Relaxed point defects in CsAgZrTe3 (Cmcm)

Each is one defect in a periodic cell, named by the atoms that it adds and removes. Nearby atoms may have rearranged, and its site needn't be the most stable one. Unless it was free, the lattice is the bulk crystal's, which may come from another functional.

One Te vacancy (Ag8Cs8Te23Zr8, charge +2), loosely relaxed in r2SCAN+rVV10:
47
Lattice="6.3445 -8.3874 0 4.2296 0 -11.1964 10.5741 8.3874 0" pbc="T T T"
Zr 12.671 0.034 -11.094
Zr 8.438 0.064 -10.87
Te 10.571 -1.999 -10.763
Te 14.826 -1.986 -10.778
Te 12.765 6.421 -10.81
Te 6.311 -1.962 -10.717
Te 16.866 1.19 -8.485
Cs 8.538 -4.215 -8.354
Cs 12.644 -4.151 -8.423
Ag 18.638 -0.813 -8.442
Ag 14.775 -0.667 -8.382
Ag 10.606 -0.649 -8.424
Te 12.699 1.146 -8.395
Cs 10.598 4.259 -8.447
Cs 14.785 4.312 -8.371
Ag 6.771 -0.837 -8.333
Te 8.496 1.197 -8.303
Te 12.728 6.431 -6.055
Te 6.293 -1.984 -5.974
Te 10.552 -1.983 -6.03
Te 14.801 -2.015 -6.048
Zr 16.921 0.045 -5.923
Zr 12.695 0.03 -5.701
Te 8.541 -6.432 -5.27
Zr 8.471 -0.025 -5.349
Te 6.272 1.971 -5.276
Te 10.568 2.024 -5.15
Te 14.811 1.997 -5.18
Zr 4.237 -0.093 -5.143
Te 10.568 7.318 -2.985
Te 12.683 -1.115 -2.867
Ag 6.413 0.726 -2.862
Cs 6.363 -4.269 -2.848
Cs 10.562 -4.259 -2.783
Ag 2.12 0.738 -2.797
Ag 10.575 0.68 -2.791
Cs 8.451 4.133 -2.778
Cs 12.712 4.161 -2.782
Te 8.463 -1.11 -2.733
Ag 14.736 0.721 -2.746
Te 4.246 -1.078 -2.616
Zr 16.923 -0.092 -0.454
Te 6.338 2.003 -0.43
Te 10.583 2.021 -0.434
Te 8.374 -6.416 -0.334
Zr 12.672 -0.028 -0.251
Te 14.894 1.965 -0.337

One Cs vacancy (Ag8Cs7Te24Zr8, charge -1), relaxed in r2SCAN+rVV10:
47
Lattice="6.3445 -8.3874 0 4.2296 0 -11.1964 10.5741 8.3874 0" pbc="T T T"
Te 6.339 -1.998 -10.729
Te 10.607 -2.039 -10.738
Te 14.852 -1.972 -10.707
Te 12.684 6.425 -10.732
Te 10.582 -7.272 -8.442
Te 8.518 1.061 -8.436
Te 12.608 1.117 -8.441
Te 16.881 1.164 -8.449
Cs 14.624 4.248 -8.351
Cs 12.884 -4.178 -8.325
Cs 8.453 -4.142 -8.343
Ag 10.582 -0.773 -8.301
Ag 6.35 -0.677 -8.306
Ag 14.751 -0.628 -8.308
Ag 18.977 -0.638 -8.322
Te 6.318 -2.035 -5.972
Te 14.843 -1.989 -5.978
Te 12.647 6.4 -5.985
Te 10.598 -2.063 -5.94
Zr 12.703 0.041 -5.854
Zr 16.913 0.075 -5.86
Zr 4.212 0.034 -5.849
Zr 8.486 0.019 -5.837
Te 10.569 1.978 -5.165
Te 8.476 -6.38 -5.123
Te 6.359 1.952 -5.118
Te 14.792 2.016 -5.141
Te 12.689 -1.077 -2.851
Te 10.567 7.317 -2.853
Cs 6.36 -4.258 -2.755
Te 4.224 -1.122 -2.841
Te 8.462 -1.126 -2.84
Cs 8.46 4.145 -2.761
Cs 12.667 4.146 -2.775
Cs 10.611 -4.252 -2.708
Ag 2.13 0.693 -2.7
Ag 6.342 0.667 -2.674
Ag 10.544 0.699 -2.732
Ag 14.791 0.722 -2.712
Te 10.561 2.015 -0.373
Te 14.804 2.032 -0.355
Te 8.472 -6.394 -0.338
Te 6.353 1.984 -0.322
Zr 4.272 -0.073 -0.219
Zr 8.492 -0.079 -0.222
Zr 16.918 -0.06 -0.234
Zr 12.699 -0.047 -0.235

One Ag vacancy (Ag7Cs8Te24Zr8, charge -1), loosely relaxed in r2SCAN+rVV10:
47
Lattice="6.3445 -8.3874 0 4.2296 0 -11.1964 10.5741 8.3874 0" pbc="T T T"
Zr 8.413 -0.01 -11.064
Zr 21.088 0.009 -11.145
Te 6.365 -2.052 -10.808
Te 12.72 6.37 -10.768
Te 14.846 -1.997 -10.749
Te 10.615 -1.952 -10.631
Ag 6.472 -0.696 -8.454
Te 10.61 -7.353 -8.392
Cs 8.485 -4.161 -8.393
Cs 12.761 -4.221 -8.435
Ag 19.023 -0.684 -8.375
Te 8.651 0.955 -8.39
Te 12.49 1.001 -8.434
Te 16.874 1.053 -8.386
Cs 10.579 4.241 -8.387
Cs 14.765 4.178 -8.36
Ag 14.651 -0.663 -8.327
Te 10.618 -1.95 -6.182
Te 6.349 -2.021 -6.04
Te 14.823 -2.029 -5.98
Te 12.703 6.376 -5.988
Zr 12.605 0.018 -5.786
Zr 16.827 0.026 -5.669
Zr 8.428 -0.054 -5.616
Zr 4.149 -0.003 -5.473
Te 8.501 -6.337 -5.208
Te 6.417 2.015 -5.246
Te 14.827 2.035 -5.165
Te 10.597 2.018 -5.138
Cs 10.613 -4.203 -2.857
Ag 6.366 0.691 -2.882
Te 4.238 -1.077 -2.789
Te 8.461 -1.11 -2.824
Te 12.664 -1.061 -2.83
Ag 2.138 0.719 -2.834
Cs 8.493 4.174 -2.774
Cs 12.685 4.172 -2.803
Te 10.559 7.364 -2.796
Cs 6.367 -4.206 -2.724
Ag 10.529 0.712 -2.72
Ag 14.753 0.727 -2.748
Te 6.364 2.021 -0.484
Te 8.51 -6.369 -0.419
Te 10.576 2.039 -0.366
Te 14.811 2.042 -0.373
Zr 12.628 0 -0.171
Zr 8.359 -0.047 -0.06

One Zr vacancy (Ag8Cs8Te24Zr7, charge -4), loosely relaxed in r2SCAN+rVV10:
47
Lattice="6.3445 -8.3874 0 4.2296 0 -11.1964 10.5741 8.3874 0" pbc="T T T"
Zr 12.671 0.015 -11.153
Zr 17.041 0.054 -10.974
Te 6.527 -2.116 -10.77
Te 10.618 -1.99 -10.752
Te 14.778 -1.995 -10.831
Te 12.479 6.287 -10.783
Cs 14.798 4.309 -8.569
Ag 14.814 -0.702 -8.466
Ag 19.084 -0.691 -8.46
Te 10.627 -7.321 -8.439
Cs 8.512 -4.223 -8.419
Cs 12.703 -4.188 -8.434
Ag 6.375 -0.754 -8.394
Te 8.497 1.032 -8.373
Te 12.731 1.121 -8.38
Cs 10.491 4.225 -8.412
Ag 10.692 -0.707 -8.336
Te 16.92 1.092 -8.324
Te 6.3 -2.064 -6
Te 10.542 -2.052 -5.988
Te 14.747 -2.006 -6.037
Te 12.647 6.37 -6.048
Zr 4.277 0.02 -5.893
Zr 8.513 0.011 -5.699
Zr 12.75 0.001 -5.465
Zr 16.961 -0.042 -5.284
Te 6.331 1.994 -5.158
Te 10.537 2.057 -5.214
Te 14.775 2.061 -5.2
Te 8.424 -6.382 -5.145
Te 4.252 -1.081 -2.861
Ag 10.563 0.705 -2.867
Cs 10.638 -4.234 -2.796
Te 8.477 -1.108 -2.828
Te 12.7 -1.047 -2.826
Ag 14.837 0.749 -2.81
Cs 8.436 4.17 -2.756
Cs 12.629 4.231 -2.788
Ag 2.109 0.703 -2.726
Ag 6.415 0.691 -2.732
Te 10.55 7.312 -2.739
Cs 6.342 -4.288 -2.63
Te 8.644 -6.281 -0.402
Te 6.35 2.009 -0.379
Te 10.528 1.989 -0.448
Te 14.602 2.111 -0.434
Zr 4.082 -0.047 -0.198

One interstitial Cs atom (Ag8Cs9Te24Zr8, charge +1), relaxed in r2SCAN+rVV10:
49
Lattice="6.3445 -8.3874 0 4.2296 0 -11.1964 10.5741 8.3874 0" pbc="T T T"
Te 10.528 -2.013 -10.782
Te 6.586 -1.671 -10.754
Te 14.81 -2.112 -10.711
Te 12.82 6.405 -10.618
Cs 15.357 3.956 -10.315
Te 8.521 1.145 -8.491
Te 12.82 1.156 -8.521
Te 10.541 -7.218 -8.412
Cs 12.709 -4.159 -8.353
Ag 10.698 -0.621 -8.433
Te 16.859 1.158 -8.399
Cs 10.624 4.277 -8.365
Cs 8.443 -4.079 -8.319
Ag 14.837 -0.735 -8.345
Ag 6.303 -0.58 -8.263
Ag 18.981 -0.628 -8.236
Cs 14.609 4.142 -7.074
Te 10.585 -2.014 -6.101
Te 14.842 -2.038 -5.984
Te 6.399 -1.88 -5.926
Zr 12.713 -0.043 -5.929
Zr 8.538 0.145 -5.882
Zr 16.906 0.106 -5.771
Zr 4.273 0.187 -5.776
Te 12.618 6.548 -5.815
Te 10.71 2.04 -5.267
Te 8.424 -6.293 -5.128
Te 6.423 2.074 -5.144
Te 14.737 1.714 -4.765
Ag 10.689 0.019 -3.482
Te 8.353 -1.263 -2.853
Te 4.273 -0.951 -2.859
Cs 8.643 4.052 -2.889
Cs 10.594 -4.249 -2.792
Cs 6.267 -4.287 -2.71
Te 12.85 -1.427 -2.728
Ag 2.101 0.785 -2.702
Ag 6.464 0.754 -2.724
Cs 12.785 4.158 -2.742
Te 10.668 7.283 -2.718
Ag 14.781 0.452 -2.377
Te 10.611 1.463 -1.094
Te 8.498 -6.23 -0.372
Te 6.553 2.117 -0.394
Zr 4.385 0.206 -0.295
Zr 6.418 -8.294 -0.153
Zr 8.431 -0.201 -0.196
Te 14.721 2.043 -0.247
Zr 12.72 -0.215 -0.132

One interstitial Ag atom (Ag9Cs8Te24Zr8, charge +1), loosely relaxed in r2SCAN+rVV10:
49
Lattice="6.3445 -8.3874 0 4.2296 0 -11.1964 10.5741 8.3874 0" pbc="T T T"
Te 6.204 -2.009 -10.666
Te 14.835 -1.962 -10.728
Te 12.674 6.519 -10.749
Te 10.704 -2.049 -10.625
Te 10.632 -7.314 -8.447
Te 8.483 1.046 -8.417
Te 12.661 1.056 -8.449
Te 16.893 1.153 -8.443
Cs 10.588 4.249 -8.378
Cs 12.772 -4.197 -8.251
Ag 6.405 -0.731 -8.251
Ag 14.818 -0.68 -8.291
Ag 19.009 -0.618 -8.294
Cs 14.705 4.24 -8.348
Ag 10.558 -0.746 -8.209
Cs 8.506 -4.214 -8.135
Te 12.668 6.387 -5.981
Te 6.323 -2.082 -5.932
Te 10.609 -2.056 -5.87
Te 14.827 -2.003 -5.939
Zr 4.263 -0.002 -5.862
Zr 8.462 -0.024 -5.787
Zr 12.696 0.054 -5.812
Zr 16.921 0.068 -5.841
Te 10.521 1.973 -5.159
Te 14.804 2.02 -5.155
Te 8.544 -6.488 -5.074
Te 6.345 1.916 -5.066
Cs 6.55 -4.346 -2.892
Cs 12.484 4.118 -2.944
Te 8.462 -1.129 -2.812
Te 12.692 -0.997 -2.823
Te 10.522 7.365 -2.838
Cs 10.65 -4.245 -2.702
Te 4.219 -1.285 -2.739
Ag 6.268 0.568 -2.66
Ag 10.509 0.72 -2.703
Ag 14.791 0.81 -2.682
Cs 8.383 4.182 -2.728
Ag 2.192 0.595 -2.635
Ag 4.222 -3.342 -0.432
Te 10.533 2.075 -0.364
Te 14.785 2.192 -0.37
Te 8.524 -6.402 -0.318
Zr 16.879 0.058 -0.252
Te 6.311 1.954 -0.341
Zr 8.479 -0.012 -0.237
Zr 12.606 0.004 -0.204
Zr 4.227 -0.123 -0.144

One interstitial Zr atom (Ag8Cs8Te24Zr9, charge +4), loosely relaxed in r2SCAN+rVV10:
49
Lattice="6.3445 -8.3874 0 4.2296 0 -11.1964 10.5741 8.3874 0" pbc="T T T"
Zr 8.477 0.067 -11.016
Te 14.709 -2.036 -10.856
Te 10.478 -2.011 -10.82
Te 6.265 -1.968 -10.702
Te 12.647 6.504 -10.729
Zr 18.956 -0.013 -8.689
Te 10.805 -7.11 -8.595
Ag 14.443 -0.78 -8.461
Te 12.469 1.069 -8.469
Cs 14.522 4.014 -8.497
Cs 10.485 4.328 -8.467
Cs 8.409 -4.196 -8.402
Cs 12.641 -4.005 -8.45
Ag 10.33 -0.72 -8.426
Te 16.533 1.153 -8.406
Te 8.459 1.318 -8.447
Ag 7.19 -0.987 -8.305
Ag 4.528 -1.314 -7.823
Te 12.631 6.617 -6.396
Te 14.767 -1.984 -6.05
Te 10.489 -2.014 -6.042
Te 6.34 -2.037 -5.901
Zr 12.561 -0.021 -5.822
Zr 8.455 0.06 -5.457
Zr 16.689 0.146 -5.544
Te 8.411 -6.345 -5.319
Zr 4.234 0.096 -5.256
Te 6.307 2.062 -5.257
Te 10.537 2.06 -5.195
Te 14.662 2.057 -5.147
Ag 8.33 -7.674 -2.955
Cs 10.528 -4.202 -2.882
Te 12.614 -1.052 -2.916
Ag 6.32 0.742 -2.878
Te 10.526 7.253 -2.909
Cs 6.238 -4.253 -2.783
Te 8.371 -1.099 -2.821
Ag 10.446 0.711 -2.83
Cs 8.364 4.197 -2.825
Cs 12.652 4.168 -2.766
Te 4.158 -1.05 -2.75
Ag 14.797 0.691 -2.725
Te 8.47 -6.328 -0.559
Te 6.287 2.046 -0.48
Te 10.458 2.042 -0.463
Zr 6.491 -8.307 -0.31
Zr 12.42 -0.036 -0.34
Te 14.711 1.905 -0.265
Zr 8.339 0.008 -0.081

Te in place of one Cs atom (Ag8Cs7Te25Zr8, charge -1), relaxed in r2SCAN+rVV10:
48
Lattice="6.3445 -8.3874 0 4.2296 0 -11.1964 10.5741 8.3874 0" pbc="T T T"
Zr 12.711 -0.064 -11.079
Te 10.611 -2.064 -10.803
Te 14.895 -2.033 -10.755
Te 6.424 -1.916 -10.774
Te 12.752 6.456 -10.74
Te 16.843 1.156 -8.466
Te 10.476 -7.13 -8.413
Cs 8.376 -4.056 -8.363
Ag 10.761 -0.8 -8.402
Ag 5.908 -0.737 -8.425
Ag 14.742 -0.724 -8.365
Te 8.53 1.006 -8.376
Te 12.687 1.101 -8.41
Te 9.871 3.442 -8.373
Cs 14.596 4.253 -8.406
Cs 12.731 -4.147 -8.317
Ag 18.959 -0.613 -8.336
Te 6.381 -1.899 -6.05
Te 10.605 -2.044 -5.986
Te 14.876 -2.001 -5.979
Te 12.682 6.429 -5.999
Zr 16.861 0.078 -5.856
Zr 4.173 0.095 -5.822
Zr 12.682 -0.01 -5.714
Zr 8.543 0.043 -5.342
Te 10.62 2.058 -5.236
Te 14.788 2.052 -5.159
Te 8.456 -6.325 -5.129
Te 6.399 2 -5.087
Te 4.265 -1.07 -2.87
Ag 10.677 0.662 -2.904
Te 10.605 7.371 -2.856
Cs 10.667 -4.281 -2.752
Cs 6.365 -4.232 -2.828
Te 8.569 -1.17 -2.756
Te 12.761 -1.13 -2.835
Cs 12.695 4.195 -2.785
Ag 6.492 0.628 -2.69
Ag 14.8 0.742 -2.742
Ag 2.183 0.75 -2.705
Cs 8.542 4.157 -2.743
Te 10.587 1.986 -0.486
Te 14.815 2.064 -0.389
Te 8.529 -6.338 -0.337
Zr 4.341 0.028 -0.269
Te 6.427 2.008 -0.346
Zr 12.675 -0.055 -0.191
Zr 16.932 0.012 -0.237

Te in place of one Cs atom (Ag8Cs7Te25Zr8, charge -3), relaxed in r2SCAN+rVV10:
48
Lattice="6.3445 -8.3874 0 4.2296 0 -11.1964 10.5741 8.3874 0" pbc="T T T"
Te 6.336 -1.971 -10.759
Te 10.606 -2.044 -10.758
Te 14.844 -1.894 -10.762
Te 12.625 6.505 -10.738
Te 10.605 3.859 -8.63
Te 12.647 1.067 -8.46
Te 16.842 1.189 -8.458
Te 10.629 -7.251 -8.388
Cs 8.453 -4.144 -8.356
Te 8.505 0.95 -8.426
Cs 14.492 4.274 -8.412
Cs 13.064 -4.201 -8.313
Ag 6.321 -0.762 -8.271
Ag 10.645 -0.825 -8.31
Ag 14.779 -0.706 -8.281
Ag 18.995 -0.56 -8.314
Te 10.633 -2.124 -5.956
Te 12.61 6.406 -6.01
Te 6.281 -2.116 -5.94
Te 14.908 -2.001 -5.922
Zr 12.727 0.004 -5.878
Zr 16.898 0.103 -5.858
Zr 4.208 -0.04 -5.793
Zr 8.502 -0.042 -5.803
Te 10.566 1.988 -5.297
Te 14.78 2.057 -5.163
Te 8.479 -6.365 -5.109
Te 6.374 1.869 -5.015
Te 12.673 -1.03 -2.871
Cs 6.362 -4.232 -2.752
Te 8.518 -1.151 -2.849
Te 4.186 -1.115 -2.827
Ag 10.509 0.768 -2.833
Cs 8.431 4.162 -2.766
Cs 12.639 4.154 -2.831
Te 10.556 7.355 -2.824
Cs 10.634 -4.273 -2.703
Ag 2.127 0.729 -2.673
Ag 14.784 0.768 -2.726
Ag 6.362 0.58 -2.502
Te 10.535 2.092 -0.448
Te 14.796 2.109 -0.381
Te 8.468 -6.341 -0.323
Zr 12.664 0.019 -0.257
Zr 4.353 0.018 -0.171
Zr 8.425 0.014 -0.215
Zr 16.91 -0.039 -0.183
Te 6.348 2.127 -0.177

Te in place of one Cs atom (Ag8Cs7Te25Zr8, charge -2, atomic moments summing to 0.6 μB), loosely relaxed in r2SCAN+rVV10:
48
Lattice="6.3445 -8.3874 0 4.2296 0 -11.1964 10.5741 8.3874 0" pbc="T T T"
Te 6.33 -1.993 -10.769
Te 10.621 -2.038 -10.748
Te 14.829 -1.886 -10.699
Te 12.653 6.497 -10.738
Te 10.886 3.786 -8.521
Te 10.605 -7.263 -8.42
Te 8.481 0.91 -8.447
Te 12.55 1.197 -8.421
Te 16.85 1.215 -8.447
Cs 14.605 4.308 -8.396
Cs 13.082 -4.228 -8.312
Cs 8.47 -4.13 -8.347
Ag 6.292 -0.775 -8.289
Ag 10.654 -0.817 -8.292
Ag 14.759 -0.608 -8.276
Ag 18.955 -0.577 -8.317
Te 14.864 -1.961 -5.955
Te 12.613 6.422 -5.997
Te 6.278 -2.09 -5.936
Te 10.629 -2.105 -5.934
Zr 4.186 -0.01 -5.826
Zr 8.465 -0.04 -5.826
Zr 12.67 0.048 -5.825
Zr 16.892 0.115 -5.847
Te 10.524 1.971 -5.214
Te 8.484 -6.355 -5.108
Te 6.358 1.904 -5.078
Te 14.775 2.061 -5.136
Te 8.493 -1.154 -2.851
Te 4.187 -1.14 -2.84
Te 12.686 -1.048 -2.843
Ag 10.541 0.723 -2.777
Cs 8.45 4.162 -2.783
Cs 12.635 4.151 -2.818
Te 10.553 7.354 -2.841
Cs 6.368 -4.247 -2.745
Cs 10.621 -4.25 -2.701
Ag 2.129 0.716 -2.685
Ag 14.783 0.765 -2.708
Ag 6.335 0.588 -2.632
Te 10.527 2.068 -0.415
Te 14.804 2.106 -0.37
Te 8.484 -6.359 -0.33
Zr 8.436 -0.026 -0.262
Te 6.344 2.023 -0.317
Zr 4.295 -0.041 -0.214
Zr 12.693 0.023 -0.234
Zr 16.91 -0.038 -0.205

Te in place of one Ag atom (Ag7Cs8Te25Zr8, charge +3), relaxed in r2SCAN+rVV10:
48
Lattice="6.3445 -8.3874 0 4.2296 0 -11.1964 10.5741 8.3874 0" pbc="T T T"
Zr 16.976 -0.012 -10.975
Te 10.575 -1.941 -10.928
Te 6.35 -2.021 -10.825
Te 14.838 -2.027 -10.807
Te 12.691 6.358 -10.775
Te 10.524 -7.201 -8.43
Cs 8.433 -4.091 -8.394
Cs 12.708 -4.059 -8.366
Ag 5.946 -0.854 -8.409
Ag 15.29 -0.924 -8.38
Ag 19.022 -0.681 -8.408
Te 10.575 -0.516 -8.4
Te 13.001 0.906 -8.423
Te 8.176 0.979 -8.359
Te 16.963 1.187 -8.374
Cs 10.601 4.087 -8.39
Cs 14.773 4.25 -8.443
Te 6.316 -2.015 -5.986
Te 14.82 -2.042 -5.971
Te 12.673 6.352 -6.046
Te 10.56 -1.947 -5.878
Zr 4.159 -0.017 -5.841
Zr 16.923 -0.016 -5.518
Zr 8.283 0.114 -5.413
Zr 12.813 0.007 -5.264
Te 10.591 1.969 -5.236
Te 14.825 2.053 -5.233
Te 8.464 -6.389 -5.148
Te 6.274 2.06 -5.149
Te 4.201 -1.039 -2.894
Ag 10.527 0.678 -2.85
Ag 14.863 0.72 -2.863
Cs 6.31 -4.25 -2.837
Te 8.457 -1.155 -2.806
Ag 6.41 0.7 -2.75
Cs 8.461 4.142 -2.796
Cs 12.711 4.158 -2.837
Te 10.565 7.271 -2.804
Cs 10.585 -4.278 -2.728
Te 12.712 -1.08 -2.719
Ag 2.022 0.73 -2.727
Te 10.633 2.046 -0.463
Te 8.421 -6.325 -0.361
Te 14.797 1.99 -0.443
Zr 4.09 0.013 -0.34
Te 6.343 1.955 -0.342
Zr 8.628 0.09 -0.208
Zr 16.903 -0.019 -0.106

Te in place of one Ag atom (Ag7Cs8Te25Zr8, charge +1), relaxed in r2SCAN+rVV10:
48
Lattice="6.3445 -8.3874 0 4.2296 0 -11.1964 10.5741 8.3874 0" pbc="T T T"
Zr 16.95 0.006 -11.101
Te 10.747 -1.937 -11.03
Zr 12.823 0.173 -11.023
Te 14.89 -2.022 -10.861
Te 6.427 -2.012 -10.779
Te 12.749 6.384 -10.775
Ag 14.86 -0.779 -8.47
Te 10.511 -7.246 -8.445
Cs 12.664 -4.04 -8.4
Ag 6.074 -0.755 -8.378
Ag 18.973 -0.694 -8.373
Te 12.713 0.974 -8.351
Te 8.321 1.067 -8.391
Te 16.876 1.067 -8.395
Cs 10.604 4.178 -8.441
Cs 14.754 4.205 -8.449
Cs 8.269 -4.345 -8.337
Te 9.89 -1.231 -8.303
Te 6.36 -2.021 -5.997
Te 14.847 -2.016 -6.023
Te 12.725 6.34 -6.028
Zr 4.21 0.008 -5.833
Te 10.718 -1.986 -5.684
Zr 16.916 -0.037 -5.679
Zr 8.331 0.034 -5.355
Zr 12.777 0.126 -5.376
Te 10.599 2.038 -5.251
Te 6.348 2.076 -5.225
Te 14.908 2.088 -5.209
Te 8.503 -6.416 -5.134
Te 4.215 -1.043 -2.887
Ag 10.646 0.74 -2.872
Cs 6.401 -4.216 -2.828
Te 12.748 -1.065 -2.77
Ag 14.838 0.742 -2.844
Ag 6.329 0.759 -2.83
Cs 8.484 4.142 -2.804
Cs 12.752 4.179 -2.806
Te 10.575 7.29 -2.839
Cs 10.571 -4.272 -2.741
Te 8.481 -1.013 -2.743
Ag 2.058 0.717 -2.689
Te 10.696 2.074 -0.459
Te 6.376 2.016 -0.401
Te 14.883 2.016 -0.435
Te 8.491 -6.337 -0.338
Zr 4.192 0 -0.287
Zr 10.602 8.346 -0.172

Cs in place of one Te atom (Ag8Cs9Te23Zr8, charge +3), relaxed in r2SCAN+rVV10:
48
Lattice="6.3445 -8.3874 0 4.2296 0 -11.1964 10.5741 8.3874 0" pbc="T T T"
Zr 12.692 0.079 -11.094
Zr 8.484 0.108 -10.86
Te 12.76 6.425 -10.858
Te 14.849 -1.961 -10.79
Te 10.57 -1.96 -10.736
Te 6.292 -1.917 -10.699
Ag 18.285 -0.975 -8.523
Te 16.911 1.305 -8.5
Cs 10.567 -7.398 -8.401
Cs 8.484 -4.104 -8.355
Cs 12.724 -3.985 -8.419
Ag 10.538 -0.59 -8.402
Ag 14.891 -0.622 -8.412
Te 12.719 1.122 -8.394
Cs 10.599 4.206 -8.43
Cs 14.746 4.333 -8.396
Ag 7.029 -0.973 -8.288
Te 8.445 1.278 -8.292
Te 14.821 -1.958 -6.062
Te 12.734 6.498 -6.107
Te 10.557 -1.956 -6.025
Te 6.27 -1.972 -5.94
Zr 16.89 0.114 -5.938
Zr 12.699 0.082 -5.669
Zr 8.49 -0.02 -5.32
Te 8.559 -6.407 -5.247
Te 6.255 1.972 -5.228
Te 10.552 2.049 -5.155
Te 14.806 2.069 -5.197
Zr 4.236 -0.107 -5.015
Te 10.567 7.309 -3.094
Te 12.684 -1.096 -2.887
Cs 6.375 -4.246 -2.835
Cs 10.56 -4.242 -2.774
Ag 2.118 0.738 -2.799
Ag 6.419 0.721 -2.811
Ag 10.584 0.703 -2.8
Ag 14.73 0.737 -2.807
Cs 8.441 4.153 -2.805
Cs 12.7 4.191 -2.797
Te 8.477 -1.096 -2.717
Te 4.24 -1.087 -2.521
Zr 16.913 -0.111 -0.591
Te 6.336 2.049 -0.422
Te 14.896 1.977 -0.383
Te 10.596 2.052 -0.445
Te 8.361 -6.404 -0.35
Zr 12.665 -0.009 -0.278

Ag in place of one Te atom (Ag9Cs8Te23Zr8, charge +1), relaxed in r2SCAN+rVV10:
48
Lattice="6.3445 -8.3874 0 4.2296 0 -11.1964 10.5741 8.3874 0" pbc="T T T"
Zr 8.224 0.224 -10.973
Zr 12.903 0.202 -10.97
Zr 4.169 0.015 -10.911
Zr 16.963 0.006 -10.903
Te 6.348 -2 -10.801
Te 14.789 -2.013 -10.807
Te 12.686 6.325 -10.789
Ag 10.549 -0.822 -9.168
Cs 8.503 -4.102 -8.513
Cs 12.658 -4.106 -8.481
Ag 6.312 -0.705 -8.432
Ag 14.844 -0.701 -8.439
Ag 19.058 -0.734 -8.442
Cs 10.55 4.173 -8.401
Cs 14.772 4.174 -8.385
Te 10.555 -7.302 -8.292
Te 8.502 0.99 -8.298
Te 12.615 0.967 -8.313
Te 16.961 1.075 -8.303
Te 10.549 -1.915 -6.261
Te 6.326 -2.06 -6.025
Te 14.798 -2.051 -6.033
Te 12.693 6.36 -6.011
Zr 4.246 -0.092 -5.361
Zr 8.452 -0.115 -5.349
Zr 12.668 -0.112 -5.328
Zr 16.893 -0.103 -5.322
Te 6.373 1.955 -5.254
Te 8.472 -6.441 -5.183
Te 10.541 1.943 -5.163
Te 14.769 1.947 -5.243
Cs 6.3 -4.331 -2.932
Cs 10.618 -4.25 -2.928
Ag 6.351 0.682 -2.898
Ag 14.794 0.658 -2.87
Cs 12.688 4.128 -2.877
Ag 10.495 0.646 -2.786
Ag 2.172 0.698 -2.78
Cs 8.446 4.136 -2.827
Te 8.444 -1.205 -2.652
Te 12.668 -1.119 -2.705
Te 10.583 7.294 -2.686
Te 4.223 -1.146 -2.637
Ag 6.331 -1.369 -0.62
Te 6.328 1.972 -0.456
Te 8.311 -6.276 -0.421
Te 14.786 1.962 -0.441
Te 10.694 2.073 -0.428

Ag in place of one Te atom (Ag9Cs8Te23Zr8, charge +3), loosely relaxed in r2SCAN+rVV10:
48
Lattice="6.3445 -8.3874 0 4.2296 0 -11.1964 10.5741 8.3874 0" pbc="T T T"
Zr 12.67 0.039 -11.106
Zr 8.5 0.176 -10.907
Te 10.519 -1.968 -10.808
Te 14.819 -1.96 -10.797
Te 12.78 6.474 -10.847
Te 6.245 -1.834 -10.603
Ag 18.588 -0.719 -8.522
Te 16.825 1.23 -8.512
Cs 10.648 4.374 -8.464
Cs 8.505 -4.188 -8.388
Cs 12.623 -4.105 -8.433
Ag 10.507 -0.691 -8.439
Ag 14.743 -0.639 -8.402
Te 12.616 1.095 -8.411
Te 8.606 1.365 -8.355
Cs 14.682 4.073 -8.426
Ag 7.027 -0.706 -8.273
Ag 4.343 -1.097 -8.189
Te 14.83 -1.971 -6.056
Te 12.789 6.561 -6.12
Te 10.533 -1.968 -6.025
Te 6.265 -1.899 -6.004
Zr 16.855 0.143 -5.918
Zr 12.671 0.024 -5.698
Zr 8.509 0.056 -5.35
Te 8.522 -6.357 -5.286
Te 6.305 2.043 -5.277
Te 10.604 2.072 -5.164
Te 14.764 2.052 -5.192
Zr 4.238 0.045 -5.113
Te 10.593 7.368 -3.008
Cs 6.34 -4.214 -2.866
Te 12.703 -1.102 -2.88
Ag 6.415 0.771 -2.866
Cs 10.563 -4.213 -2.782
Te 8.454 -1.079 -2.768
Ag 10.597 0.683 -2.834
Ag 14.748 0.748 -2.775
Ag 2.111 0.825 -2.806
Cs 8.476 4.183 -2.81
Cs 12.704 4.232 -2.755
Te 4.223 -1.005 -2.605
Zr 16.922 0.015 -0.481
Te 10.558 2.036 -0.482
Te 14.854 2.022 -0.371
Te 6.371 2.07 -0.45
Te 8.379 -6.339 -0.342
Zr 12.651 0.012 -0.277

Ag in place of one Zr atom (Ag9Cs8Te24Zr7, charge -3), loosely relaxed in r2SCAN+rVV10:
48
Lattice="6.3445 -8.3874 0 4.2296 0 -11.1964 10.5741 8.3874 0" pbc="T T T"
Zr 12.669 0.014 -11.156
Ag 21.104 0.04 -11.171
Zr 17.02 0.027 -10.991
Te 6.447 -2.083 -10.756
Te 10.581 -1.986 -10.763
Te 14.787 -2.008 -10.829
Te 12.505 6.256 -10.781
Ag 14.841 -0.701 -8.471
Ag 19.118 -0.701 -8.459
Cs 14.793 4.276 -8.531
Te 10.624 -7.262 -8.37
Cs 8.471 -4.171 -8.442
Cs 12.706 -4.156 -8.424
Te 8.487 1.032 -8.381
Te 12.734 1.1 -8.393
Te 16.949 1.083 -8.351
Cs 10.509 4.226 -8.417
Ag 6.372 -0.736 -8.345
Ag 10.681 -0.71 -8.339
Te 12.639 6.36 -6.053
Te 6.289 -2.08 -5.988
Te 10.535 -2.055 -5.992
Te 14.752 -1.998 -6.041
Zr 4.276 -0.005 -5.826
Zr 8.521 0.015 -5.689
Zr 12.75 -0.003 -5.477
Zr 16.969 -0.022 -5.346
Te 8.412 -6.364 -5.169
Te 6.315 1.994 -5.156
Te 10.538 2.057 -5.222
Te 14.772 2.064 -5.223
Ag 10.59 0.702 -2.879
Ag 14.847 0.734 -2.863
Cs 10.612 -4.238 -2.799
Te 4.231 -1.082 -2.84
Te 8.478 -1.086 -2.827
Te 12.717 -1.057 -2.832
Ag 2.119 0.717 -2.767
Cs 8.429 4.141 -2.784
Cs 12.656 4.188 -2.783
Te 10.564 7.278 -2.801
Cs 6.341 -4.262 -2.679
Ag 6.394 0.689 -2.737
Te 10.551 1.983 -0.454
Te 14.653 2.092 -0.458
Te 8.595 -6.269 -0.421
Te 6.325 2.011 -0.385
Zr 4.089 -0.029 -0.187
